Relaxed crystal structures

Pt3Si (Pm-3m), relaxed in r2SCAN:
{"group": "Pm-3m", "cell": {"a": 3.88}, "sites": [["Pt", "3c", 0, 0.5, 0.5], ["Si", "1a", 0, 0, 0]]}

Pd3Sn (Pm-3m), relaxed in BEEF-vdW:
{"group": "Pm-3m", "cell": {"a": 4.073}, "sites": [["Pd", "3c", 0, 0.5, 0.5], ["Sn", "1a", 0, 0, 0]]}
